Relaxed structures: Sr4NiO6

The amount of Se in Sr4NiO6 was varied, by putting it in place of one O atom in cells of 44 and 22 atoms. In each cell the atoms and the lattice relaxed.

Se substituting for O in Sr4NiO6 (R-3c), 4.17% Se, relaxed in r2SCAN:
44
Lattice="-4.8412 -8.2951 -0.0329 9.7487 -0.0386 0.1143 -4.7686 -2.7756 7.9588" pbc="T T T"
O 3.952 -3.98 0.796
O 4.3 -1.244 0.925
O -3.194 -8.061 1.031
Sr -0.088 -5.652 1.022
O 6.521 -2.941 0.979
Sr 1.896 -2.425 0.976
Sr 1.867 -8.611 1.133
Sr 6.094 -5.577 1.082
O 3.975 -7.077 1.202
O -0.54 -1.464 1.211
Ni 4.898 -2.757 2.04
Sr 2.926 -5.141 2.753
O 0.573 -4.074 2.803
Sr -4.641 -8.39 2.909
O 0.969 -6.839 2.866
O -1.617 -5.763 2.936
Sr -1.825 -3.123 3.042
Sr -1.154 -8.334 3.061
O 5.464 -4.232 3.061
O 3.276 -2.583 3.135
O 5.834 -1.568 3.277
Ni 0.051 -5.534 3.996
Se -5.442 -6.465 4.733
O -5.707 -9.546 4.82
O -3.133 -8.535 4.91
Sr 1.784 -8.106 5.033
O 1.63 -5.302 4.999
Sr 1.278 -2.782 4.972
Sr 4.835 -3.045 5.063
O -0.478 -7.006 5.208
Sr -2.697 -5.898 5.209
O -0.858 -4.247 5.155
Ni -4.725 -8.356 6.031
O 0.704 -9.703 6.832
O -3.763 -4.063 6.865
Sr -1.684 -8.724 7.014
Sr 0.254 -5.458 7.014
O 3.376 -3.085 7.021
Sr -1.722 -2.448 6.95
O -4.119 -9.883 7.137
O -6.372 -8.144 7.099
O -3.752 -7.134 7.232
Sr -5.987 -5.545 7.337
Ni -4.744 -2.781 7.951

Se substituting for O in Sr4NiO6 (R-3c), 4.17% Se, relaxed in PBEsol:
44
Lattice="-4.8026 -8.2209 -0.0409 9.673 -0.0394 0.1276 -4.7196 -2.7493 7.901" pbc="T T T"
O 3.923 -3.948 0.785
O 4.264 -1.227 0.926
O -3.154 -7.987 1.017
Sr -0.086 -5.612 1.01
O 6.48 -2.918 0.986
Sr 1.887 -2.399 0.976
Sr 1.852 -8.535 1.134
Sr 6.052 -5.523 1.066
O 3.943 -6.999 1.204
O -0.534 -1.448 1.225
Ni 4.859 -2.738 2.036
Sr 2.909 -5.104 2.723
O 0.966 -6.796 2.841
O 0.579 -4.037 2.773
Sr -4.602 -8.282 2.883
O -1.61 -5.708 2.912
Sr -1.142 -8.262 3.045
Sr -1.803 -3.094 3.022
O 5.415 -4.225 3.057
O 3.244 -2.566 3.126
O 5.79 -1.561 3.276
Ni 0.059 -5.488 3.965
Se -5.415 -6.391 4.715
O -5.658 -9.456 4.765
O -3.094 -8.438 4.86
Sr 1.275 -2.75 4.926
Sr 1.774 -8.042 5
O 1.653 -5.269 4.96
Sr 4.798 -3.029 5.042
O -0.834 -4.198 5.123
O -0.468 -6.946 5.181
Sr -2.67 -5.839 5.17
Ni -4.682 -8.271 5.98
O 0.713 -9.614 6.778
O -3.72 -4.035 6.816
Sr -1.693 -2.425 6.896
Sr -1.664 -8.646 6.961
O -6.326 -8.07 7.046
Sr 0.275 -5.402 6.967
O 3.354 -3.059 6.99
O -4.063 -9.808 7.083
O -3.715 -7.057 7.182
Sr -5.919 -5.497 7.307
Ni -4.693 -2.754 7.897

Se substituting for O in Sr4NiO6 (R-3c), 8.33% Se, spin-polarized, relaxed in r2SCAN:
22
Lattice="5.1134 2.6835 4.2525 -4.8781 2.8279 3.8687 0.2379 -5.5252 4.0673" pbc="T T T"
Sr 0.49 0.009 2.975
Se -0.301 2.199 4.603
O -0.745 -1.058 4.772
O -3.251 3.123 4.765
Sr -3 0.365 4.871
Sr 1.352 -2.755 4.984
O 1.899 -0.288 5.135
O -0.664 -4.218 5.216
O 4.66 1.174 5.599
Sr 2.408 2.325 5.566
Ni 0.238 0.02 6.101
Sr -1.855 -2.285 6.639
O -4.204 -1.215 6.599
O 1.167 4.209 6.969
O -1.415 0.302 7.074
O 3.653 -3.117 7.339
Sr 3.438 -0.49 7.288
O 0.644 -1.991 7.417
O 1.248 1.062 7.454
Sr -0.889 2.742 7.493
Sr 0.099 -0.282 9.15
Ni 0.473 0.009 12.157

Se substituting for O in Sr4NiO6 (R-3c), 8.33% Se, spin-polarized, relaxed in PBEsol:
22
Lattice="5.0808 2.6588 4.2125 -4.8415 2.7836 3.8373 0.2237 -5.4701 4.0416" pbc="T T T"
Sr 0.475 0.046 2.94
Se -0.373 2.114 4.641
O -0.725 -1.066 4.727
O -3.203 3.067 4.721
Sr -2.998 0.334 4.825
Sr 1.349 -2.715 4.953
O 1.892 -0.266 5.082
O -0.67 -4.16 5.176
Sr 2.362 2.331 5.474
O 4.618 1.185 5.558
Ni 0.234 0.039 6.035
O -4.167 -1.213 6.542
Sr -1.834 -2.281 6.59
O 1.161 4.146 6.899
O -1.408 0.28 7.018
Sr 3.441 -0.447 7.225
O 3.608 -3.067 7.256
O 0.648 -2.098 7.429
O 1.245 1.049 7.394
Sr -0.896 2.71 7.454
Sr 0.101 -0.307 9.063
Ni 0.465 0.001 12.051
